Relaxed structures: amorphous Ti47Zr27Ni26

A learned potential made each cell by melting and quenching, and DFT then relaxed it at 0 K.

A cell of the glass, with its volume free (26 Ni, 47 Ti and 27 Zr atoms), relaxed in r2SCAN:
100
Lattice="11.9219 0 0 0 11.9219 0 0 0 11.9219" pbc="T T T"
Ni 6.249 1.952 0.176
Ti 11.005 9.536 0.201
Ni 10.173 1.503 0.408
Ti 4.631 3.689 0.414
Ti 2.22 5.054 0.519
Zr 9.308 3.857 0.748
Zr 1.1 7.59 1.028
Ti 4.586 6.421 1.079
Zr 3.552 10.351 1.07
Ti 2.622 2.38 1.16
Ti 7.945 1.001 1.597
Ti 0.07 2.275 1.741
Ti 8.468 9.788 1.747
Ti 11.638 5.155 1.817
Zr 7.712 6.456 1.796
Ti 10.283 7.613 1.976
Ti 5.908 8.573 2.114
Ti 10.498 11.695 2.215
Ti 5.057 1.276 2.293
Ti 0.935 10.223 2.395
Zr 6.857 3.785 2.662
Ni 2.456 5.67 2.797
Ti 2.292 0.731 3.128
Ti 3.902 3.71 3.192
Zr 3.196 8.073 3.299
Ti 6.376 10.909 3.25
Zr 9.815 2.545 3.533
Ni 3.903 10.664 3.455
Ti 5.368 6.169 3.81
Ti 0.604 6.914 3.935
Ni 8.836 11.392 3.889
Zr 0.919 3.681 3.981
Zr 9.755 5.581 4.101
Ti 8.028 8.404 4.193
Zr 10.932 9.397 4.242
Ti 7.1 1.456 4.356
Zr 0.015 0.474 4.751
Ti 2.134 10.3 5.057
Ni 2.999 2.459 5.178
Zr 4.496 0.438 5.395
Ti 5.471 3.628 5.434
Zr 5.273 9.052 5.396
Ti 2.738 5.346 5.46
Ni 8.188 3.392 5.578
Ti 7.498 5.861 5.74
Ni 7.079 11.206 5.74
Ni 10.795 3.204 5.835
Ti 9.425 0.772 5.885
Ni 3.094 7.7 5.868
Ti 0.005 5.428 6.234
Ti 9.85 7.5 6.33
Ti 9.038 10.028 6.283
Ni 1.875 0.409 6.588
Ti 5.026 6.177 6.662
Zr 0.846 8.294 6.823
Zr 1.381 2.977 7.009
Ni 9.551 5.084 7.003
Ni 3.328 10.354 7.108
Zr 6.638 1.614 7.311
Ti 11.666 10.995 7.42
Ni 11.34 1.421 7.484
Ti 7.204 8.263 7.652
Ti 5.787 10.738 7.746
Ti 9.328 2.77 7.777
Zr 4.173 3.82 7.959
Ti 7.026 4.274 8.083
Ti 3.704 0.812 8.206
Ti 2.002 5.784 8.307
Ni 11.263 6.644 8.384
Zr 3.988 8.163 8.364
Zr 8.878 11.745 8.481
Ni 6.206 6.334 8.747
Ni 1.301 0.834 9.03
Ti 11.469 4.33 8.988
Ti 8.807 6.295 9.032
Zr 9.89 9.019 9.066
Ti 2.143 10.511 9.273
Ni 6.067 0.354 9.622
Ni 7.289 9.942 9.59
Ni 5.374 2.753 9.84
Ti 0.605 8.088 9.817
Ti 10.925 1.584 9.91
Ni 4.546 10.305 9.871
Ni 11.568 10.864 9.899
Ni 9.373 4.154 10.054
Zr 2.107 3.095 10.207
Zr 7.95 1.98 10.296
Ti 4.152 5.702 10.274
Ni 1.005 5.779 10.554
Zr 6.014 7.974 10.812
Zr 3.911 0.763 11.102
Zr 6.929 4.844 11.051
Ti 3.155 8.066 11.069
Ti 10.643 6.332 11.282
Ti 9.295 11.32 11.334
Ni 11.71 3.639 11.486
Ti 8.67 8.269 11.504
Ni 1.476 9.829 11.47
Zr 0.831 0.296 11.862
Zr 6.387 10.976 11.917

A cell of the glass, with its volume free (26 Ni, 47 Ti and 27 Zr atoms), relaxed in r2SCAN:
100
Lattice="11.9302 0 0 0 11.9302 0 0 0 11.9302" pbc="T T T"
Ti 11.18 9.718 0.044
Ti 9.126 2.66 0.167
Ti 2.248 2.244 0.28
Ti 1.628 11.101 0.285
Ti 6.14 2.206 0.511
Ti 1.562 8.156 0.464
Zr 2.263 5.139 0.573
Ti 5.58 5.08 0.833
Ti 11.509 4.181 0.866
Ti 10.917 7.123 0.884
Zr 8.467 8.578 0.952
Zr 5.274 8.909 0.988
Ti 9.569 11.901 1.038
Zr 8.711 5.343 1.301
Ni 2.964 10.004 1.882
Ni 2.613 0.659 2.04
Zr 4.185 3.14 2.294
Ti 4.854 11.869 2.276
Ti 7.696 1.426 2.527
Ti 10.266 2.503 2.554
Zr 3.365 7.217 2.627
Ti 0.388 8.828 2.629
Ni 10.182 9.799 2.55
Ti 1.379 3.074 2.675
Zr 0.17 11.866 2.676
Zr 7.461 10.499 2.888
Ti 0.513 6.072 3.095
Zr 6.488 6.949 3.068
Ti 7.547 4.117 3.445
Ni 10.418 4.757 3.481
Ni 4.957 9.249 3.524
Ni 9.623 0.179 3.615
Ni 2.566 5 3.76
Zr 9.608 7.333 3.814
Ti 2.65 1.129 4.414
Zr 2.675 10.177 4.42
Ni 5.234 11.371 4.543
Zr 5.763 2.113 4.622
Ti 4.941 5.019 4.635
Ni 1.884 7.353 4.836
Ti 9.045 2.116 4.966
Zr 0.217 3.43 5.038
Ti 9.73 10.183 5.018
Ni 3.322 3.189 5.17
Ti 0.036 8.749 5.336
Ti 4.276 7.698 5.393
Zr 6.979 9.051 5.371
Zr 11.858 0.27 5.539
Ni 11.591 6.118 5.502
Ni 7.307 6.526 5.474
Ti 7.38 11.889 5.538
Ni 7.012 4.178 5.839
Ti 9.53 4.888 5.823
Ti 2.466 5.367 6.293
Ti 4.46 0.457 6.602
Ni 4.644 9.911 6.554
Ni 10.636 2.583 6.864
Ni 5.222 6.08 6.939
Ni 2.3 8.833 6.868
Zr 9.681 7.778 7.048
Ti 9.488 0.294 7.254
Ni 8.483 10.068 7.278
Zr 2.067 2.491 7.415
Zr 1.937 11.276 7.373
Zr 7.507 2.335 7.497
Zr 4.826 3.647 7.673
Ti 0.041 4.618 7.694
Ti 0.729 7.245 7.679
Ti 11.263 10.113 7.683
Ti 6.396 8.489 7.905
Zr 7.645 5.674 7.965
Ti 3.778 7.556 8.234
Zr 6.628 11.479 8.549
Ti 11.712 1.21 8.606
Ni 10.34 5.965 8.732
Ni 4.237 1.178 8.809
Ti 4.111 10.355 8.903
Ti 9.814 3.464 9.048
Ti 2.54 5.17 9.106
Ni 11.031 8.237 9.745
Zr 1.463 9.316 9.737
Ti 5.334 5.85 9.796
Zr 8.953 9.718 9.804
Ti 2.177 0.743 9.9
Ni 11.461 11.166 9.997
Zr 8.969 0.813 10.072
Ni 6.16 1.622 10.075
Ti 0.556 3.459 10.257
Ti 6.111 8.671 10.263
Zr 7.273 3.981 10.353
Ti 0.292 6.25 10.472
Ti 8.766 6.786 10.54
Ti 4.186 3.35 10.648
Ti 3.495 7.312 10.91
Ni 10.054 4.855 10.978
Ni 3.62 9.921 11.21
Ti 4.229 0.394 11.465
Ti 11.608 1.359 11.847
Ni 6.645 6.806 11.815
Zr 6.882 11.354 11.879

A cell of the glass, with its volume free (26 Ni, 47 Ti and 27 Zr atoms), relaxed in r2SCAN:
100
Lattice="11.9305 0 0 0 11.9305 0 0 0 11.9305" pbc="T T T"
Ti 11.081 2.63 0.021
Ti 9.13 6.911 0.104
Ni 9.948 9.248 0.094
Ti 8.445 2.03 0.296
Zr 4.165 10.43 0.252
Ti 11.432 5.249 0.544
Ni 8.481 11.308 0.725
Ni 1.989 8.999 0.885
Zr 5.916 3.12 1.237
Ti 1.664 3.446 1.161
Ti 3.43 1.13 1.315
Ni 1.74 6.588 1.333
Zr 6.332 6.716 1.574
Ti 0.519 0.862 1.698
Ti 3.861 5.157 1.693
Ti 11.52 10.144 1.748
Ti 8.838 4.647 1.758
Ni 3.809 8.24 2.292
Zr 6.833 0.38 2.504
Zr 10.678 7.089 2.473
Ti 9.835 0.638 2.557
Ti 5.621 9.737 2.557
Ti 2.441 10.636 2.645
Ti 11.427 3.3 2.706
Zr 8.67 9.52 2.682
Ti 1.355 5.347 3.29
Ti 2.962 2.95 3.383
Zr 1.343 8.303 3.563
Ni 5.238 2.571 3.815
Ti 5.995 4.866 3.845
Ti 8.104 6.697 3.926
Ti 4.319 0.153 3.998
Zr 8.103 2.909 3.975
Ti 3.841 6.698 4.036
Ni 6.022 7.87 4.127
Ti 1.38 0.72 4.2
Zr 11.264 10.641 4.602
Zr 10.322 4.94 4.71
Ti 10.748 1.873 4.755
Ti 3.858 9.374 4.94
Ti 10.202 8.012 5.132
Zr 7.072 10.15 5.146
Ti 8.62 0.46 5.161
Ni 6.211 0.926 5.157
Ti 0.988 3.397 5.306
Ti 3.604 4.498 5.421
Ni 2.401 11.177 5.729
Ti 0.61 6.639 5.834
Ni 7.895 5.123 5.937
Ti 3.191 1.821 6.144
Ti 5.536 6.275 6.206
Zr 5.952 3.035 6.637
Ni 5.52 8.702 6.552
Ti 7.904 7.756 6.727
Zr 0.025 0.701 6.84
Ti 3.003 7.305 6.766
Ti 1.039 9.476 6.85
Ti 4.816 11.481 6.759
Zr 9.102 2.706 7.216
Ni 11.457 3.569 7.22
Ni 7.335 0.622 7.29
Ni 10.772 8.415 7.393
Zr 9.59 10.725 7.377
Zr 10.201 5.853 7.56
Ni 3.486 9.564 7.599
Zr 2.023 4.759 7.766
Ni 4.644 5.05 8.241
Ni 1.434 2.349 8.314
Zr 6.841 10.413 8.508
Zr 7.224 5.485 8.552
Ti 0.736 7.331 8.642
Zr 2.403 11.809 8.654
Ni 5.299 0.879 8.758
Ti 3.83 2.788 9.07
Zr 5.3 7.91 9.056
Ni 3.112 6.811 9.305
Ti 11.194 1.37 9.438
Zr 9.022 8.143 9.384
Ti 8.492 0.932 9.496
Zr 11.648 10.117 9.573
Ti 11.858 4.097 9.698
Ni 4.572 10.505 9.688
Ti 6.519 2.778 9.889
Ti 2.424 9.092 9.901
Zr 9.204 4.117 10.207
Ni 10.984 6.378 10.195
Ni 8.869 10.655 10.256
Ni 3.742 0.778 10.712
Ti 1.587 1.958 10.823
Ti 5.054 5.18 10.788
Ni 6.89 6.902 10.84
Zr 2.153 5.306 10.937
Zr 6.247 0.361 11.325
Ni 3.846 3.064 11.568
Ni 7.359 4.71 11.71
Ti 0.184 7.97 11.674
Zr 7.046 9.28 11.668
Ti 1.431 11.17 11.681
Ti 10.566 11.867 11.753
Ti 3.902 7.524 11.893

A cell of the glass, with its volume free (26 Ni, 47 Ti and 27 Zr atoms), relaxed in r2SCAN:
100
Lattice="11.9247 0 0 0 11.9247 0 0 0 11.9247" pbc="T T T"
Zr 3.432 5.266 0.023
Ni 0.333 1.273 0.124
Ti 4.912 0.327 0.163
Zr 4.957 8.274 0.178
Ti 7.6 1.292 0.252
Ti 0.814 3.694 0.294
Ni 5.968 5.146 0.736
Ni 10.313 2.993 0.768
Ti 10.537 5.65 0.845
Ti 9.849 9.006 1.059
Zr 7.601 7.165 1.286
Zr 9.984 0.002 1.364
Ni 2.755 7.592 1.373
Zr 7.067 10.411 1.351
Ti 2.571 1.049 1.498
Ti 3.095 10.227 1.584
Ni 0.581 11.057 1.676
Zr 5.105 2.915 1.832
Ti 0.441 8.533 1.752
Ni 8.538 4.805 1.897
Ni 2.513 3.644 2.14
Ni 6.841 0.89 2.421
Ti 0.111 2.036 2.432
Zr 1.048 5.672 2.627
Ti 4.059 6.061 2.706
Zr 8.804 2.533 2.78
Ti 4.679 11.88 2.994
Ni 10.789 4.221 3.089
Zr 5.414 8.626 3.224
Zr 10.067 6.908 3.319
Zr 6.617 5.352 3.556
Ni 3.01 1.972 3.771
Ti 8.41 9.137 3.786
Ti 11.119 9.98 3.802
Ti 2.523 8.332 3.857
Ti 8.637 11.832 3.938
Ni 11.088 0.486 3.986
Zr 1.825 11.697 4.064
Ni 0.383 7.757 4.488
Ni 6.438 11.047 4.505
Ti 6.595 2.454 4.603
Zr 0.727 3.143 4.798
Ni 2.257 5.822 4.855
Zr 3.993 3.991 4.972
Ti 8.967 4.527 4.974
Ti 4.034 10.088 5.272
Ti 4.305 0.82 5.548
Ti 9.728 1.999 5.499
Ti 4.79 7.039 5.451
Ti 8.076 7.04 5.581
Zr 11.519 5.583 5.955
Ti 9.414 10.605 6.139
Ti 10.56 8.194 6.247
Ti 6.595 9.35 6.222
Zr 1.114 9.897 6.194
Ti 11.793 0.491 6.441
Ti 7.221 0.567 6.411
Ti 6.585 4.773 6.361
Ti 2.041 7.239 6.617
Ni 8.038 2.819 7.02
Ti 2.23 2.219 7.117
Ni 1.687 4.644 7.106
Ni 2.86 11.677 7.362
Zr 5.142 2.484 7.481
Ti 11.342 3.046 7.539
Ni 6.371 7.064 7.533
Ti 4.037 8.78 7.565
Zr 4.134 5.317 7.885
Ti 5.206 11.232 7.911
Zr 8.958 5.541 7.976
Ti 9.61 0.813 8.109
Ni 7.808 10.819 8.208
Ti 8.791 8.48 8.284
Ti 10.903 10.2 8.44
Zr 11.826 7.195 8.677
Ni 6.807 4.048 8.844
Ti 1.652 9.951 8.862
Ni 9.125 3.092 9.029
Ti 6.255 8.895 9.153
Zr 0.667 1.045 9.297
Zr 6.944 1.306 9.479
Ti 2.037 3.864 9.484
Ti 3.535 1.122 9.563
Zr 3.212 7.326 9.708
Zr 11.05 4.575 10.063
Zr 6.33 6.179 10.107
Ti 3.923 10.229 10.229
Ti 5.065 3.306 10.565
Zr 8.863 10.756 10.631
Ni 6.239 10.929 10.583
Ti 9.308 7.065 10.674
Ni 11.188 8.7 10.738
Ti 10.071 1.674 10.771
Ni 7.481 8.639 11.191
Ti 11.751 10.927 11.233
Zr 8.122 4.12 11.313
Ni 2.249 11.722 11.308
Ti 1.824 9.001 11.412
Ni 2.962 2.482 11.536
Ti 0.762 6.492 11.52

A cell of the glass, with its volume free (26 Ni, 47 Ti and 27 Zr atoms), relaxed in r2SCAN:
100
Lattice="11.9425 0 0 0 11.9425 0 0 0 11.9425" pbc="T T T"
Zr 9.955 9.782 0.091
Zr 10.074 4.181 0.263
Ti 1.097 5.165 0.314
Ti 10.125 0.803 0.386
Ni 3.472 0.087 0.834
Ti 2.87 2.66 0.754
Zr 8.559 6.993 0.784
Zr 0.216 8.077 0.845
Ni 2.464 9.497 0.934
Zr 0.924 11.543 0.872
Ti 3.683 5.414 1.036
Ti 7.821 11.473 1.032
Ti 4.594 8.378 1.146
Ni 5.489 10.634 1.128
Zr 5.505 1.495 1.349
Ti 6.69 4.495 1.685
Ni 6.215 6.869 2.122
Zr 11.573 2.359 2.534
Ni 8.948 4.179 2.516
Ni 9.798 8.347 2.535
Zr 11.211 5.711 2.632
Ni 4.518 3.36 2.661
Zr 8.493 1.703 2.825
Ti 1.983 4.255 2.927
Zr 7.108 9.3 2.88
Zr 10.232 10.985 2.918
Ti 3.872 10.46 2.99
Zr 2.262 7.208 3.082
Zr 2.459 1.188 3.272
Ti 1.09 9.93 3.302
Ti 4.823 5.654 3.726
Ni 4.75 8.229 3.694
Zr 8.264 6.246 3.832
Zr 5.705 0.663 4.03
Ni 0.458 0.106 4.286
Ti 6.689 3.593 4.401
Ti 9.886 3.963 4.74
Zr 11.129 8.09 4.673
Ni 0.681 5.713 4.772
Ti 3.82 3.016 4.964
Ni 8.669 8.85 4.988
Ni 2.74 9.322 4.986
Ti 8.307 11.268 5.025
Ti 10.436 1.193 5.216
Ti 0.591 3.285 5.161
Ni 8.059 1.96 5.494
Ti 5.426 9.938 5.507
Ni 2.859 5.183 5.567
Ti 6.533 7.471 5.552
Ni 10.559 10.559 5.731
Ti 3.85 7.337 5.812
Ti 3.586 11.936 5.782
Ti 1.356 1.266 6.337
Ti 1.079 10.417 6.302
Ni 6.521 11.93 6.364
Ti 5.298 5.007 6.525
Ti 1.345 7.453 6.568
Ti 11.109 5.795 6.656
Ti 5.618 2.127 6.905
Ti 8.805 6.872 6.867
Ti 10.694 3.046 7.283
Zr 7.977 4.037 7.319
Ti 1.4 4.629 7.438
Ni 5.3 8.493 7.537
Ti 10.941 8.635 7.525
Ti 8.378 1.046 7.618
Zr 8.09 9.6 7.597
Ti 3.328 2.887 7.724
Ti 3.122 9.282 7.92
Zr 10.944 11.853 8.013
Ti 2.583 11.897 8.438
Zr 5.555 11.026 8.542
Zr 3.406 6.357 8.598
Zr 6.653 6.824 8.699
Ti 0.849 2.129 8.857
Ni 9.896 5.735 8.854
Ni 6.967 1.971 9.268
Ti 5.547 4.064 9.255
Ti 0.469 6.91 9.282
Ni 10.557 9.82 9.576
Ti 11.81 4.386 9.747
Ti 9.824 2.334 9.753
Ti 9.213 7.838 9.838
Ni 4.704 8.443 9.978
Zr 1.1 9.736 9.982
Zr 8.494 11.551 10.085
Zr 4.413 1.548 10.189
Ti 8.133 4.843 10.214
Ti 2.709 4.053 10.282
Ni 11.529 0.086 10.5
Ni 2.027 0.725 10.768
Ti 3.846 10.477 10.927
Ti 6.756 9.272 11.11
Ni 6.094 11.885 11.109
Ti 2.76 7.508 11.211
Ni 10.778 6.432 11.266
Zr 5.721 6.296 11.377
Ti 0.396 2.461 11.616
Zr 7.68 2.401 11.724
Ni 5.091 3.657 11.767

A cell of the glass, with its volume free (26 Ni, 47 Ti and 27 Zr atoms), relaxed in r2SCAN:
100
Lattice="11.9247 0 0 0 11.9247 0 0 0 11.9247" pbc="T T T"
Ni 1.354 1.506 0.016
Ti 3.074 3.551 0.147
Ni 9.541 10.023 0.233
Ti 11.213 11.911 0.164
Ti 5.749 2.35 0.267
Ni 4.161 9.765 0.339
Ti 5.923 5.143 0.495
Zr 8.952 4.453 0.592
Zr 9.664 7.471 0.553
Ti 1.869 10.904 0.674
Ni 8.061 1.601 1.051
Ti 6.789 9.408 1.096
Ni 5.955 11.773 1.209
Ni 0.321 7.515 1.428
Ni 7.193 7.013 1.612
Ti 3.373 1.184 1.718
Ti 4.622 7.69 1.784
Ti 11.69 9.743 1.814
Ti 10.455 1.985 1.972
Ti 8.625 11.412 2.001
Zr 2.254 5.894 2.065
Ti 11.323 5.221 2.156
Ni 2.295 8.844 2.161
Ti 1.295 2.964 2.304
Ni 0.699 0.579 2.351
Ti 4.192 3.62 2.472
Zr 7.33 3.324 2.686
Ti 4.375 10.523 2.673
Zr 9.33 8.885 3.23
Ti 5.727 1.028 3.266
Ti 5.793 5.715 3.339
Ni 10.029 3.731 3.538
Zr 8.703 6.055 3.5
Ni 6.883 10.798 3.533
Ti 10.744 11.409 3.777
Zr 1.558 10.817 4.103
Ni 1.217 4.4 4.18
Zr 0.333 7.696 4.202
Zr 6.418 8.417 4.373
Zr 8.663 1.148 4.53
Zr 3.443 8.154 4.458
Zr 3.143 1.614 4.571
Zr 11.679 1.954 4.895
Zr 3.559 4.984 4.927
Ti 5.701 3.149 5.058
Ni 3.937 10.837 5.055
Ti 8.53 3.751 5.509
Zr 11.173 5.153 5.549
Ti 8.302 10.422 5.619
Ni 11.021 9.567 5.697
Ti 9.27 7.767 5.837
Ti 6.656 5.782 5.955
Zr 5.885 0.445 6.167
Ni 4.717 7.014 6.571
Ti 1.998 6.428 6.691
Ti 1.606 9.211 6.651
Ti 10.756 11.673 6.691
Zr 1.58 3.22 6.794
Ni 10.476 3.041 6.953
Zr 1.935 0.133 7.181
Ni 4.17 2.335 7.239
Ti 11.516 7.539 7.223
Zr 4.458 9.585 7.189
Ti 6.705 3.508 7.625
Ti 3.941 4.724 7.708
Ni 9.533 9.489 7.755
Zr 8.624 1.405 7.913
Zr 8.948 5.485 7.853
Zr 7.097 8.147 7.863
Ti 7.254 10.926 8.277
Ni 6.201 5.686 8.447
Ni 0.075 9.973 8.448
Ni 4.23 11.84 8.43
Ti 11.591 1.558 8.729
Zr 11.855 4.798 8.716
Ti 5.826 1.449 9.125
Ti 1.48 7.661 9.158
Ni 9.756 3.339 9.319
Zr 4.336 7.253 9.388
Zr 2.481 2.174 9.498
Ti 10.044 7.727 9.501
Ti 10.043 11.095 9.495
Ti 2.453 10.217 9.596
Ti 4.894 4.015 9.997
Ti 2.374 5.154 10.008
Ti 5.453 9.931 10.055
Ni 0.793 11.807 10.154
Ti 7.454 3.557 10.308
Ti 8.088 9.194 10.441
Ni 9.921 5.414 10.469
Ti 7.483 6.461 10.451
Ti 9.68 1.815 11.044
Ti 11.906 9.305 10.991
Zr 7.562 11.831 11.019
Zr 4.113 0.278 11.206
Ti 0.156 6.314 11.266
Ni 5.742 7.78 11.511
Ti 11.916 3.438 11.591
Ti 2.461 8.109 11.688
Ni 3.802 5.977 11.834
